Relaxed structures from a DFT study of La in place of Hf paired with a vacancy of O at the 180° domain wall on (100) in polar orthorhombic (Pca21) HfO2

They can include metastable forms and reference structures, such as a clean host or a free molecule. Learned potentials proposed many of the starting structures, and made any amorphous part.

The defect with the wall at one place (Hf63LaO127, charge +1), relaxed in r2SCAN+rVV10:
191
Lattice="5.0433 5.0175 0 -5.0433 5.0175 0 0.0001 -0.3324 41.897" pbc="T T T"
O -1.261 3.917 0.124
O 3.782 3.918 0.123
O -3.822 6.103 0.507
O 1.222 6.103 0.508
Hf -0.201 2.43 1.157
Hf -0.201 7.448 1.157
Hf -2.681 4.745 1.494
Hf 2.362 4.745 1.493
O -1.013 5.829 2.099
O 4.03 5.829 2.098
O 1.088 3.373 2.504
O 1.088 8.39 2.504
O -1.445 3.4 2.729
O -1.445 8.418 2.728
O -3.468 5.75 3.205
O 1.575 5.75 3.206
Hf -0.192 4.748 3.77
Hf -0.192 9.765 3.77
Hf 2.339 2.386 4.099
Hf 2.339 7.404 4.099
O -0.912 1.395 4.657
O -0.913 6.413 4.657
O 1.076 3.747 5.135
O 1.076 8.765 5.135
O -1.443 3.751 5.335
O 3.601 3.751 5.335
O -3.418 6.405 5.84
O 1.625 6.404 5.84
Hf -0.19 2.374 6.381
Hf -0.19 7.392 6.381
Hf -2.709 4.714 6.71
Hf 2.334 4.714 6.71
O -0.891 5.693 7.25
O 4.152 5.693 7.25
O 1.083 3.333 7.758
O 1.083 8.351 7.758
O -1.443 3.332 7.948
O -1.443 8.349 7.948
O -3.419 5.683 8.459
O 1.624 5.683 8.459
Hf -0.184 4.686 8.989
Hf -0.184 9.703 8.989
Hf 2.333 2.354 9.319
Hf 2.333 7.371 9.319
O -0.907 1.345 9.869
O -0.907 6.362 9.868
O 1.072 3.701 10.372
O 1.072 8.718 10.372
O -1.444 3.698 10.576
O 3.6 3.699 10.575
O -3.432 6.353 11.052
O 1.611 6.353 11.052
Hf -0.191 2.309 11.601
Hf -0.191 7.326 11.601
Hf -2.723 4.673 11.929
Hf 2.32 4.673 11.929
O -0.95 5.669 12.516
O 4.092 5.67 12.516
O 1.077 3.296 12.973
O 1.077 8.314 12.973
O -1.442 3.276 13.205
O -1.443 8.294 13.204
O -3.547 5.711 13.61
O 1.498 5.71 13.61
Hf -0.162 4.623 14.213
Hf -0.162 9.641 14.212
Hf 2.325 2.294 14.536
Hf 2.325 7.311 14.537
O -1.322 5.943 15.22
O 3.723 5.944 15.223
O -3.807 3.742 15.577
O 1.235 3.741 15.58
O -1.264 3.475 15.814
O -1.264 8.493 15.812
O 1.299 1.28 16.189
O 1.3 6.3 16.189
Hf -2.354 4.929 16.816
Hf 2.69 4.928 16.817
Hf 0.127 2.596 17.143
Hf 0.128 7.62 17.142
O -1.519 1.497 17.804
O -1.521 6.52 17.797
O -3.631 3.939 18.184
O 1.414 3.934 18.189
O -1.11 3.922 18.419
O 3.937 3.93 18.42
O 0.918 1.556 18.904
O 0.919 6.564 18.891
Hf -2.356 2.547 19.423
Hf 2.696 2.541 19.429
Hf 0.161 4.895 19.746
Hf -4.884 4.911 19.763
O -1.636 5.878 20.344
O 3.4 5.9 20.37
O -3.629 3.531 20.801
O 1.417 3.521 20.829
O -1.094 3.499 21.034
O -1.102 8.537 21.003
O 0.881 5.858 21.522
O 0.855 0.857 21.579
Hf -2.362 4.877 22.046
Hf 2.671 4.877 22.023
Hf 0.151 7.52 22.344
Hf 0.147 2.551 22.398
O -1.68 6.578 22.909
O -1.593 1.5 23.018
O -3.647 3.862 23.395
O 1.403 3.879 23.479
O -1.124 3.921 23.628
O 3.897 3.869 23.561
O 0.908 6.544 24.14
O 0.9 1.504 24.334
Hf 2.683 2.528 24.681
Hf -2.364 2.566 24.693
Hf -5.01 4.787 24.838
Hf 0.18 4.856 25.022
O -1.509 5.963 25.477
O 3.482 5.901 25.631
O -3.718 3.657 26.006
O 1.445 3.404 26.205
O -1.064 3.467 26.187
O -1.092 8.574 26.245
O 0.903 5.857 26.782
Hf 2.715 4.882 27.357
La -2.399 5.053 27.44
Hf 0.234 7.576 27.656
Hf 0.063 2.742 27.764
O -1.658 1.619 28.184
O -1.492 6.843 28.277
O 1.44 3.938 28.796
O -3.666 3.788 28.851
O 3.964 4.091 28.889
O -1.032 3.86 29.024
O 0.992 1.4 29.063
O 0.923 6.507 29.424
Hf -2.371 2.501 30.032
Hf 2.764 2.636 29.98
Hf -4.819 4.88 30.315
Hf 0.204 4.907 30.385
O -1.656 5.875 30.787
O 3.455 5.87 30.848
O -3.594 3.504 31.402
O 1.447 3.494 31.366
O -1.046 8.529 31.5
O -1.079 3.533 31.579
O 0.917 0.896 31.979
O 0.929 5.875 32.071
Hf -2.331 4.884 32.606
Hf 2.737 4.864 32.619
Hf 0.192 2.546 32.952
Hf 0.21 7.561 32.966
O -1.612 6.574 33.433
O -1.619 1.539 33.454
O -3.585 3.918 33.983
O 1.46 3.907 33.976
O 3.98 3.895 34.142
O -1.068 3.891 34.167
O 0.91 1.528 34.645
O 0.899 6.563 34.671
Hf -2.316 2.522 35.233
Hf 2.724 2.516 35.223
Hf -4.837 4.856 35.561
Hf 0.203 4.855 35.558
O -1.617 5.84 36.065
O 3.432 5.841 36.069
O -3.586 3.475 36.588
O 1.456 3.471 36.58
O -1.061 3.488 36.785
O -1.061 8.502 36.774
O 0.928 0.823 37.25
O 0.927 5.835 37.255
Hf -2.326 4.843 37.842
Hf 2.717 4.841 37.838
Hf 0.204 2.48 38.172
Hf 0.205 7.496 38.17
O -1.565 1.483 38.702
O -1.565 6.503 38.701
O -3.587 3.834 39.19
O 1.457 3.834 39.189
O -1.075 3.856 39.413
O 3.969 3.857 39.41
O 1.029 1.398 39.808
O 1.027 6.417 39.81
Hf -2.352 2.488 40.446
Hf 2.692 2.489 40.445
Hf -4.83 4.801 40.783
Hf 0.213 4.802 40.783
O -1.205 1.131 41.4
O -1.206 6.149 41.4
O 1.276 3.313 41.793
O 1.276 8.331 41.794

The defect with the wall at one place (Hf63LaO127, charge +1), relaxed in r2SCAN+rVV10:
191
Lattice="5.0433 5.0175 0 -5.0433 5.0175 0 0.0001 -0.3324 41.897" pbc="T T T"
O -1.275 3.885 0.108
O 3.769 3.885 0.108
O -3.837 6.078 0.485
O 1.206 6.078 0.485
Hf -0.189 2.427 1.115
Hf -0.189 7.444 1.115
Hf -2.671 4.752 1.444
Hf 2.373 4.752 1.444
O -1.019 5.851 2.092
O 4.024 5.85 2.092
O 1.089 3.41 2.485
O 1.089 8.427 2.485
O -1.435 3.425 2.716
O -1.435 8.443 2.715
O -3.46 5.793 3.19
O 1.583 5.793 3.19
Hf -0.19 4.804 3.725
Hf 4.853 4.804 3.725
Hf 2.341 2.438 4.055
Hf 2.341 7.455 4.056
O -0.902 1.459 4.647
O -0.904 6.475 4.649
O 1.085 3.818 5.117
O 1.085 8.836 5.117
O -1.44 3.832 5.318
O 3.603 3.832 5.316
O -3.414 6.492 5.838
O 1.629 6.49 5.836
Hf -0.181 2.471 6.337
Hf -0.182 7.49 6.337
Hf -2.7 4.804 6.668
Hf 2.342 4.799 6.67
O -0.888 5.803 7.241
O 4.155 5.799 7.236
O 1.082 3.453 7.748
O 1.082 8.474 7.744
O -1.436 3.444 7.927
O -1.439 8.452 7.93
O -3.396 5.803 8.469
O 1.644 5.807 8.462
Hf -0.181 4.827 8.943
Hf 4.859 4.83 8.945
Hf 2.34 2.485 9.291
Hf 2.339 7.515 9.275
O -0.874 1.515 9.846
O -0.88 6.514 9.867
O -3.959 3.862 10.354
O 1.082 3.855 10.356
O -1.448 3.886 10.546
O 3.605 3.878 10.523
O -3.388 6.537 11.132
O 1.641 6.541 11.077
Hf -0.166 7.53 11.544
Hf -0.187 2.504 11.561
Hf -2.687 4.823 11.921
Hf 2.336 4.851 11.869
O -0.9 0.831 12.467
O -0.9 5.867 12.551
O 1.103 8.512 12.945
O 1.084 3.496 12.954
O -1.417 3.468 13.134
O -1.409 8.511 13.084
O 1.636 5.765 13.729
O -3.4 5.833 13.887
Hf -0.195 4.817 14.213
Hf 4.842 4.871 14.202
Hf 2.43 2.6 14.384
Hf 2.363 7.487 14.514
O -0.828 1.51 15.129
O -1.075 6.456 15.213
O 1.008 8.757 15.488
O 1.098 3.546 15.67
O -1.439 3.85 15.668
O 3.576 3.895 15.726
O 1.698 6.513 16.296
Hf -0.4 2.647 16.948
Hf -0.109 7.587 16.875
La -2.774 5.154 17.036
Hf 2.347 4.818 17.215
O -0.737 0.788 17.641
O -0.614 5.858 17.729
O 1.057 3.434 18.212
O 1.033 8.459 18.322
O 3.571 3.481 18.378
O -1.478 3.554 18.418
O 1.793 5.789 18.974
O -3.442 5.925 19.059
Hf -0.165 4.918 19.516
Hf 4.846 4.885 19.52
Hf -2.725 2.568 19.852
Hf 2.33 2.578 19.885
O -0.87 1.598 20.327
O -0.867 6.61 20.338
O -3.973 3.967 20.9
O 1.076 3.956 20.88
O -1.454 3.941 21.035
O 3.598 3.943 21.052
O 1.654 1.626 21.616
O 1.62 6.612 21.56
Hf -0.19 2.592 22.123
Hf -0.186 7.614 22.139
Hf -2.71 4.923 22.461
Hf 2.331 4.927 22.466
O -0.896 0.901 22.963
O -0.89 5.915 22.964
O 1.069 3.569 23.49
O 1.073 8.578 23.495
O -1.446 3.573 23.677
O 3.597 3.576 23.683
O -3.426 5.926 24.168
O 1.617 5.938 24.155
Hf -0.189 4.955 24.741
Hf 4.856 4.957 24.744
Hf -2.72 2.595 25.075
Hf 2.322 2.59 25.072
O -0.942 1.605 25.611
O -0.942 6.623 25.61
O -3.965 3.972 26.092
O 1.08 3.972 26.088
O -1.44 3.988 26.314
O 3.603 3.987 26.316
O 1.498 1.549 26.715
O 1.498 6.565 26.712
Hf -0.155 2.645 27.353
Hf -0.156 7.661 27.353
Hf -2.717 4.968 27.683
Hf 2.327 4.968 27.682
O -1.32 1.317 28.317
O -1.319 6.334 28.318
O 1.242 3.51 28.695
O 1.242 8.526 28.695
O -1.259 3.778 28.927
O 3.784 3.778 28.927
O -3.74 5.974 29.294
O 1.303 5.974 29.293
Hf -2.342 2.322 29.96
Hf -2.342 7.339 29.961
Hf -4.9 4.647 30.288
Hf 0.144 4.648 30.288
O -1.512 5.741 30.902
O 3.531 5.74 30.901
O 1.424 3.3 31.302
O 1.424 8.317 31.302
O -1.095 3.322 31.536
O -1.095 8.339 31.537
O -4.107 5.69 31.995
O 0.936 5.69 31.994
Hf -2.338 4.695 32.571
Hf 2.705 4.696 32.571
Hf 0.174 2.328 32.898
Hf 0.174 7.345 32.898
O -1.62 1.348 33.463
O -1.62 6.365 33.463
O -3.615 3.713 33.93
O 1.428 3.712 33.93
O -1.09 3.716 34.142
O 3.954 3.716 34.142
O 0.9 1.357 34.635
O 0.9 6.374 34.635
Hf -2.347 2.366 35.185
Hf -2.347 7.384 35.185
Hf -4.868 4.697 35.509
Hf 0.175 4.697 35.509
O -1.621 5.707 36.064
O 3.423 5.707 36.064
O -3.61 3.349 36.555
O 1.433 3.349 36.555
O -1.092 3.351 36.768
O -1.092 8.368 36.768
O 0.903 0.698 37.235
O 0.904 5.715 37.235
Hf -2.346 4.737 37.795
Hf 2.698 4.737 37.795
Hf 0.186 2.369 38.123
Hf 0.186 7.386 38.123
O -1.582 1.373 38.705
O -1.582 6.39 38.705
O -3.613 3.741 39.161
O 1.43 3.741 39.161
O -1.094 3.764 39.397
O 3.949 3.764 39.397
O 1.012 1.323 39.798
O 1.012 6.341 39.798
Hf -2.374 2.414 40.407
Hf 2.67 2.414 40.407
Hf -4.859 4.741 40.733
Hf 0.184 4.741 40.733
O -1.215 1.088 41.407
O -1.215 6.106 41.407
O 1.268 3.286 41.77
O 1.268 8.303 41.77

The defect with the wall at one place (Hf63LaO127, charge +1), relaxed in r2SCAN+rVV10:
191
Lattice="5.0433 5.0175 0 -5.0433 5.0175 0 0.0001 -0.3324 41.897" pbc="T T T"
O -1.267 3.901 0.115
O 3.777 3.902 0.115
O -3.828 6.086 0.502
O 1.216 6.086 0.502
Hf -0.204 2.414 1.137
Hf -0.204 7.432 1.137
Hf -2.683 4.729 1.474
Hf 2.361 4.729 1.474
O -1.017 5.816 2.095
O 4.026 5.816 2.095
O 1.086 3.358 2.495
O 1.086 8.375 2.495
O -1.446 3.384 2.72
O -1.446 8.402 2.72
O -3.469 5.733 3.201
O 1.574 5.733 3.201
Hf -0.192 4.734 3.75
Hf -0.192 9.751 3.75
Hf 2.339 2.371 4.08
Hf 2.339 7.389 4.079
O -0.914 1.377 4.652
O -0.914 6.395 4.652
O 1.076 3.73 5.126
O 1.076 8.748 5.125
O -1.442 3.736 5.327
O 3.601 3.737 5.327
O -3.417 6.39 5.836
O 1.626 6.389 5.835
Hf -0.189 2.358 6.362
Hf -0.188 7.376 6.362
Hf -2.708 4.697 6.69
Hf 2.335 4.697 6.69
O -0.89 5.678 7.246
O 4.152 5.679 7.246
O 1.085 8.337 7.748
O 1.085 3.319 7.75
O -1.44 3.315 7.941
O -1.441 8.331 7.939
O -3.417 5.667 8.454
O 1.626 5.666 8.454
Hf -0.182 4.671 8.97
Hf -0.181 9.688 8.969
Hf 2.334 2.339 9.299
Hf 2.335 7.355 9.301
O -0.903 1.327 9.866
O -0.909 6.343 9.864
O 1.073 3.682 10.366
O 1.075 8.701 10.361
O -1.441 3.682 10.571
O 3.603 3.685 10.566
O 1.614 6.334 11.045
O -3.429 6.339 11.05
Hf -0.187 2.292 11.584
Hf -0.187 7.309 11.58
Hf -2.718 4.661 11.912
Hf 2.322 4.653 11.911
O -0.943 5.653 12.513
O 4.09 5.659 12.519
O 1.082 3.279 12.972
O 1.084 8.301 12.952
O -1.433 3.266 13.2
O -1.442 8.269 13.193
O -3.539 5.694 13.618
O 1.505 5.691 13.605
Hf -0.153 4.609 14.198
Hf -0.159 9.615 14.195
Hf 2.328 2.278 14.53
Hf 2.342 7.294 14.505
O -1.309 5.926 15.222
O 3.736 5.926 15.233
O -3.797 3.711 15.54
O 1.244 3.727 15.584
O -1.248 3.445 15.827
O -1.257 8.475 15.787
O 1.296 1.273 16.232
O 1.331 6.276 16.166
Hf -2.351 4.91 16.816
Hf 2.692 4.91 16.788
Hf 0.131 7.548 17.098
Hf 0.119 2.596 17.159
O -1.519 6.499 17.779
O -1.432 1.416 17.886
O -3.666 3.909 18.116
O 1.397 3.913 18.208
O 3.89 3.868 18.338
O -1.133 3.921 18.425
O 0.993 6.537 18.864
O 0.982 1.507 19.077
Hf -2.357 2.588 19.478
Hf 2.701 2.55 19.453
Hf -5.03 4.85 19.584
Hf 0.182 4.901 19.789
O -1.44 6.05 20.318
O 3.559 5.989 20.466
O -3.725 3.698 20.733
O 1.437 3.447 20.953
O -1.076 3.537 20.974
O -1.097 8.635 21.019
O 0.956 5.921 21.52
Hf 2.718 4.92 22.139
La -2.438 5.095 22.206
Hf 0.218 7.601 22.409
Hf 0.039 2.779 22.529
O -1.663 1.655 22.979
O -1.491 6.864 23.054
O -3.693 3.813 23.609
O 1.42 3.968 23.552
O 3.94 4.121 23.669
O 0.982 1.434 23.834
O -1.055 3.904 23.786
O 0.917 6.532 24.182
Hf 2.745 2.666 24.749
Hf -2.387 2.536 24.801
Hf -4.838 4.916 25.084
Hf 0.186 4.943 25.149
O -1.67 5.91 25.558
O 3.441 5.906 25.621
O 1.43 3.533 26.131
O -3.612 3.543 26.168
O -1.095 3.566 26.343
O -1.063 8.562 26.269
O 0.902 0.932 26.749
O 0.911 5.912 26.837
Hf -2.345 4.918 27.373
Hf 2.721 4.899 27.386
Hf 0.175 2.583 27.719
Hf 0.193 7.598 27.733
O -1.638 1.578 28.218
O -1.632 6.613 28.197
O 1.446 3.941 28.746
O -3.599 3.952 28.753
O -1.081 3.93 28.927
O 3.967 3.934 28.904
O 0.885 1.566 29.421
O 0.876 6.601 29.446
Hf 2.71 2.55 29.986
Hf -2.33 2.556 29.995
Hf -4.854 4.892 30.332
Hf 0.186 4.891 30.328
O -1.648 5.862 30.819
O 3.401 5.863 30.823
O -3.6 3.503 31.361
O 1.442 3.5 31.354
O -1.074 3.512 31.532
O -1.074 8.526 31.521
O 0.886 0.84 32.05
O 0.885 5.853 32.055
Hf -2.337 4.86 32.601
Hf 2.706 4.858 32.598
Hf 0.184 2.528 32.937
Hf 0.185 7.545 32.936
O -1.637 1.538 33.436
O -1.637 6.557 33.435
O -3.598 3.889 33.97
O 1.445 3.888 33.969
O -1.082 3.881 34.147
O 3.962 3.882 34.143
O 0.885 1.525 34.659
O 0.883 6.544 34.66
Hf -2.334 2.503 35.211
Hf 2.71 2.504 35.21
Hf -4.852 4.839 35.54
Hf 0.191 4.84 35.54
O -1.629 5.825 36.06
O 3.415 5.824 36.06
O -3.598 3.46 36.577
O 1.445 3.46 36.576
O -1.073 3.469 36.772
O -1.073 8.486 36.771
O 0.913 0.802 37.249
O 0.914 5.819 37.249
Hf -2.337 4.828 37.821
Hf 2.706 4.828 37.821
Hf 0.195 2.466 38.151
Hf 0.196 7.483 38.151
O -1.573 1.467 38.697
O -1.573 6.485 38.697
O -3.594 3.817 39.181
O 1.449 3.816 39.181
O -1.083 3.842 39.404
O 3.961 3.841 39.404
O 1.019 1.385 39.805
O 1.019 6.402 39.805
Hf -2.358 2.471 40.427
Hf 2.686 2.471 40.426
Hf -4.836 4.785 40.764
Hf 0.207 4.785 40.764
O -1.213 1.114 41.396
O -1.213 6.131 41.396
O 1.27 3.298 41.785
O 1.27 8.316 41.785

The defect with the wall at one place (Hf63LaO127, charge +1), relaxed in r2SCAN+rVV10:
191
Lattice="5.0433 5.0175 0 -5.0433 5.0175 0 0.0001 -0.3324 41.897" pbc="T T T"
O -1.272 3.898 0.119
O 3.771 3.898 0.119
O -3.828 6.089 0.49
O 1.215 6.09 0.49
Hf -0.183 2.434 1.137
Hf -0.183 7.452 1.137
Hf -2.66 4.76 1.467
Hf 2.383 4.76 1.467
O -0.995 5.844 2.108
O 4.048 5.844 2.108
O 1.116 3.394 2.492
O 1.116 8.412 2.492
O -1.411 3.42 2.728
O -1.411 8.438 2.728
O -3.434 5.779 3.203
O 1.609 5.779 3.203
Hf -0.151 4.773 3.752
Hf -0.151 9.791 3.752
Hf 2.391 2.409 4.083
Hf 2.391 7.427 4.083
O -0.855 1.426 4.668
O -0.856 6.443 4.668
O 1.14 3.782 5.131
O 1.14 8.799 5.131
O -1.38 3.789 5.338
O 3.663 3.789 5.337
O -3.349 6.444 5.855
O 1.694 6.444 5.854
Hf -0.113 2.425 6.37
Hf -0.113 7.442 6.37
Hf -2.625 4.759 6.703
Hf 2.418 4.759 6.703
O -0.802 5.744 7.264
O 4.24 5.744 7.264
O 1.171 3.391 7.767
O 1.171 8.409 7.767
O -1.35 3.386 7.954
O -1.35 8.403 7.952
O -3.308 5.741 8.487
O 1.735 5.741 8.486
Hf -0.082 4.753 8.982
Hf -0.082 9.77 8.982
Hf 2.446 2.417 9.32
Hf 2.446 7.434 9.322
O -0.769 1.431 9.879
O -0.772 6.447 9.88
O -3.847 3.781 10.392
O 1.195 3.779 10.392
O -1.324 3.786 10.574
O 3.72 3.787 10.57
O -3.276 6.448 11.113
O 1.767 6.446 11.109
Hf -0.055 2.411 11.597
Hf -0.055 7.43 11.596
Hf 2.47 4.746 11.937
Hf -2.572 4.75 11.937
O -0.744 0.714 12.502
O -0.74 5.731 12.502
O 1.223 3.378 13.011
O 1.223 8.4 13.007
O -1.295 3.374 13.193
O -1.3 8.379 13.19
O -3.249 5.729 13.744
O 1.788 5.731 13.731
Hf -0.026 4.738 14.208
Hf -0.03 9.758 14.213
Hf 2.501 7.429 14.548
Hf 2.5 2.403 14.56
O -0.713 1.419 15.138
O -0.734 6.412 15.143
O -3.787 3.769 15.612
O 1.246 3.754 15.619
O -1.272 3.789 15.829
O 3.781 3.788 15.784
O 1.806 6.43 16.336
O -3.206 6.443 16.435
Hf 0.008 7.42 16.809
Hf -0.007 2.409 16.851
Hf 2.509 4.743 17.136
Hf -2.492 4.722 17.208
O -0.726 0.757 17.819
O -0.706 5.779 17.886
O 1.252 3.416 18.227
O 1.294 8.393 18.18
O -1.231 8.391 18.321
O -1.223 3.373 18.425
O 1.913 5.655 18.977
O -3.28 5.648 19.183
Hf -0.021 9.664 19.459
Hf 0.078 4.809 19.619
Hf -2.457 7.429 19.61
Hf -2.334 2.332 19.733
O -1.075 6.275 20.498
O -0.707 1.212 20.617
O 1.202 8.337 20.718
O 1.317 3.106 20.989
O -1.191 3.709 20.962
O 3.795 3.727 20.965
O 1.096 5.745 21.343
La -2.751 5.024 22.105
Hf 0.056 7.276 22.23
Hf 2.521 4.656 22.257
Hf -0.225 2.54 22.399
O 3.134 6.505 22.897
O -1.704 6.741 22.998
O 1.168 3.743 23.498
O 1.085 8.664 23.471
O -1.311 3.749 23.704
O 0.773 1.272 23.809
O 3.667 3.971 23.786
O 0.742 6.308 24.027
Hf -2.615 2.407 24.712
Hf 2.528 2.491 24.747
Hf 0.012 9.796 25.041
Hf -0.031 4.761 25.073
O -1.837 5.771 25.518
O 3.274 5.828 25.588
O 1.238 3.416 26.089
O 1.243 8.436 26.092
O -1.281 3.442 26.307
O -1.265 8.441 26.282
O 0.743 0.812 26.71
O 0.733 5.806 26.741
Hf -2.515 4.798 27.335
Hf 2.54 4.803 27.337
Hf 0.005 2.462 27.678
Hf 0.02 7.474 27.687
O -1.786 6.481 28.168
O 3.25 6.477 28.193
O -3.761 3.831 28.703
O 1.283 3.83 28.7
O -1.238 3.818 28.903
O 3.808 3.82 28.889
O 0.742 1.458 29.385
O 0.737 6.483 29.398
Hf -2.481 2.452 29.963
Hf 2.56 2.45 29.951
Hf -5 4.789 30.295
Hf 0.043 4.786 30.294
O -1.775 5.775 30.793
O 3.272 5.775 30.799
O 1.311 3.415 31.323
O 1.31 8.436 31.327
O -1.207 3.422 31.514
O -1.208 8.437 31.508
O 0.762 0.756 32.019
O 0.762 5.771 32.021
Hf -2.457 4.788 32.572
Hf 2.587 4.785 32.572
Hf 0.071 2.449 32.911
Hf 0.071 7.466 32.909
O -1.743 6.477 33.416
O 3.3 6.475 33.418
O -3.703 3.814 33.945
O 1.34 3.813 33.945
O -1.182 3.811 34.135
O 3.862 3.81 34.133
O 0.795 1.456 34.637
O 0.793 6.475 34.637
Hf -2.428 2.441 35.19
Hf 2.616 2.441 35.19
Hf -4.939 4.776 35.522
Hf 0.104 4.776 35.522
O -1.702 5.776 36.048
O 3.342 5.776 36.048
O -3.672 3.414 36.561
O 1.372 3.414 36.561
O -1.148 3.419 36.77
O -1.148 8.436 36.769
O 0.847 0.757 37.233
O 0.847 5.775 37.233
Hf -2.399 4.793 37.809
Hf 2.644 4.793 37.809
Hf 0.143 2.429 38.139
Hf 0.143 7.446 38.139
O -1.616 1.421 38.699
O -1.616 6.439 38.699
O -3.639 3.78 39.171
O 1.404 3.78 39.171
O -1.123 3.807 39.408
O 3.92 3.807 39.407
O 0.987 1.358 39.794
O 0.987 6.376 39.795
Hf -2.39 2.44 40.425
Hf 2.654 2.44 40.425
Hf -4.867 4.766 40.755
Hf 0.176 4.766 40.755
O -1.224 1.111 41.412
O -1.224 6.128 41.412
O 1.264 3.303 41.78
O 1.264 8.321 41.78

The defect with the wall at one place (Hf63LaO127, charge +1), relaxed in r2SCAN+rVV10:
191
Lattice="5.0433 5.0175 0 -5.0433 5.0175 0 0.0001 -0.3324 41.897" pbc="T T T"
O -1.27 3.882 0.116
O 3.773 3.882 0.116
O -3.83 6.066 0.504
O 1.213 6.066 0.504
Hf -0.203 2.398 1.133
Hf -0.203 7.415 1.133
Hf -2.682 4.713 1.47
Hf 2.361 4.713 1.47
O -1.017 5.801 2.099
O 4.026 5.801 2.099
O 1.086 3.345 2.497
O 1.086 8.363 2.497
O -1.445 3.369 2.721
O -1.445 8.387 2.721
O -3.466 5.72 3.206
O 1.577 5.72 3.206
Hf -0.191 4.723 3.746
Hf -0.191 9.74 3.746
Hf 2.342 2.36 4.077
Hf 2.342 7.378 4.077
O -0.909 1.369 4.656
O -0.909 6.386 4.656
O 1.079 3.721 5.131
O 1.079 8.738 5.131
O -1.44 3.73 5.327
O 3.603 3.73 5.327
O -3.409 6.384 5.845
O 1.634 6.384 5.845
Hf -0.185 2.352 6.36
Hf -0.184 7.37 6.359
Hf -2.703 4.688 6.69
Hf 2.34 4.688 6.69
O -0.878 5.668 7.247
O 4.165 5.668 7.246
O 1.088 3.313 7.759
O 1.088 8.331 7.759
O -1.438 3.305 7.937
O -1.438 8.322 7.936
O -3.398 5.656 8.472
O 1.645 5.656 8.472
Hf -0.177 4.669 8.965
Hf -0.177 9.686 8.965
Hf 2.344 2.337 9.302
Hf 2.345 7.354 9.303
O -0.875 1.343 9.854
O -0.878 6.359 9.855
O 1.082 3.687 10.379
O 1.083 8.705 10.379
O 3.608 3.696 10.549
O -1.435 3.695 10.552
O -3.389 6.356 11.09
O 1.654 6.354 11.088
Hf -0.177 2.307 11.574
Hf -0.178 7.326 11.573
Hf -2.702 4.648 11.912
Hf 2.341 4.644 11.913
O -0.868 5.625 12.473
O 4.174 5.622 12.469
O 1.088 3.269 12.992
O 1.087 8.289 12.989
O -1.436 3.263 13.164
O -1.439 8.27 13.162
O -3.391 5.609 13.714
O 1.649 5.614 13.705
Hf -0.173 4.623 14.181
Hf -0.176 9.643 14.184
Hf 2.347 2.29 14.528
Hf 2.346 7.321 14.516
O -0.873 1.304 15.082
O -0.882 6.298 15.104
O 1.082 3.634 15.596
O 1.086 8.661 15.599
O -1.44 3.664 15.796
O 3.614 3.657 15.76
O 1.646 6.308 16.308
O -3.379 6.307 16.37
Hf -0.183 2.262 16.803
Hf -0.162 7.287 16.782
Hf 2.336 4.615 17.105
Hf -2.686 4.591 17.172
O 4.147 5.607 17.716
O -0.893 5.622 17.811
O 1.093 3.237 18.19
O 1.116 8.243 18.181
O -1.405 8.256 18.315
O -1.41 3.218 18.393
O 1.638 5.499 18.945
O -3.412 5.557 19.109
Hf -0.195 9.595 19.437
Hf -0.172 4.532 19.472
Hf 2.441 2.307 19.608
Hf 2.374 7.202 19.751
O -0.846 1.183 20.402
O -1.113 6.13 20.476
O 1.022 8.462 20.723
O 1.11 3.199 20.896
O -1.402 3.514 20.947
O 3.589 3.581 20.965
O 1.585 6.152 21.461
Hf -0.131 7.264 22.101
Hf -0.373 2.297 22.22
La -2.752 4.816 22.285
Hf 2.33 4.532 22.439
O 4.14 5.504 22.922
O -0.723 5.615 23.048
O 1.033 3.214 23.435
O 1.026 8.16 23.536
O -1.461 3.206 23.697
O -1.499 8.177 23.655
O 1.649 5.566 24.11
O -3.721 5.79 24.115
Hf -0.188 9.524 24.746
Hf -0.11 4.585 24.76
Hf 2.297 2.233 25.117
Hf 2.319 7.247 25.096
O -1.375 5.847 25.666
O 3.738 5.874 25.716
O -3.802 3.714 26.096
O 1.24 3.691 26.105
O -1.255 3.412 26.305
O -1.263 8.42 26.311
O 1.258 6.227 26.644
O 1.324 1.239 26.733
Hf -2.333 4.869 27.367
Hf 2.699 4.875 27.358
Hf 0.133 2.545 27.698
Hf 0.152 7.577 27.707
O -1.546 1.472 28.28
O -1.5 6.477 28.285
O -3.614 3.905 28.709
O 1.424 3.901 28.697
O -1.093 3.876 28.93
O 3.949 3.886 28.916
O 0.917 1.516 29.402
O 0.937 6.527 29.382
Hf -2.334 2.505 29.985
Hf 2.704 2.504 29.972
Hf -4.866 4.867 30.314
Hf 0.176 4.868 30.306
O -1.631 5.841 30.845
O 3.417 5.84 30.847
O -3.612 3.477 31.334
O 1.432 3.48 31.328
O -1.083 3.481 31.531
O -1.085 8.493 31.525
O 0.892 0.814 32.038
O 0.893 5.835 32.03
Hf -2.343 4.828 32.592
Hf 2.699 4.826 32.589
Hf 0.174 2.494 32.922
Hf 0.174 7.512 32.922
O -1.637 1.5 33.441
O -1.635 6.518 33.442
O -3.609 3.852 33.958
O 1.433 3.852 33.956
O -1.091 3.848 34.147
O 3.952 3.849 34.145
O 0.883 1.491 34.653
O 0.883 6.507 34.651
Hf -2.342 2.471 35.202
Hf 2.701 2.472 35.202
Hf -4.86 4.81 35.531
Hf 0.183 4.81 35.531
O -1.631 5.799 36.062
O 3.412 5.798 36.062
O -3.605 3.434 36.571
O 1.438 3.435 36.57
O -1.081 3.44 36.773
O -1.081 8.458 36.772
O 0.909 0.776 37.247
O 0.909 5.793 37.246
Hf -2.343 4.802 37.814
Hf 2.701 4.802 37.814
Hf 0.19 2.44 38.144
Hf 0.19 7.458 38.144
O -1.576 1.439 38.7
O -1.576 6.457 38.7
O -3.599 3.79 39.178
O 1.444 3.79 39.178
O -1.087 3.817 39.405
O 3.956 3.817 39.404
O 1.015 1.361 39.806
O 1.015 6.378 39.806
Hf -2.362 2.447 40.422
Hf 2.682 2.447 40.422
Hf -4.841 4.763 40.758
Hf 0.202 4.763 40.758
O -1.215 1.094 41.401
O -1.215 6.111 41.401
O 1.268 3.279 41.785
O 1.268 8.296 41.785
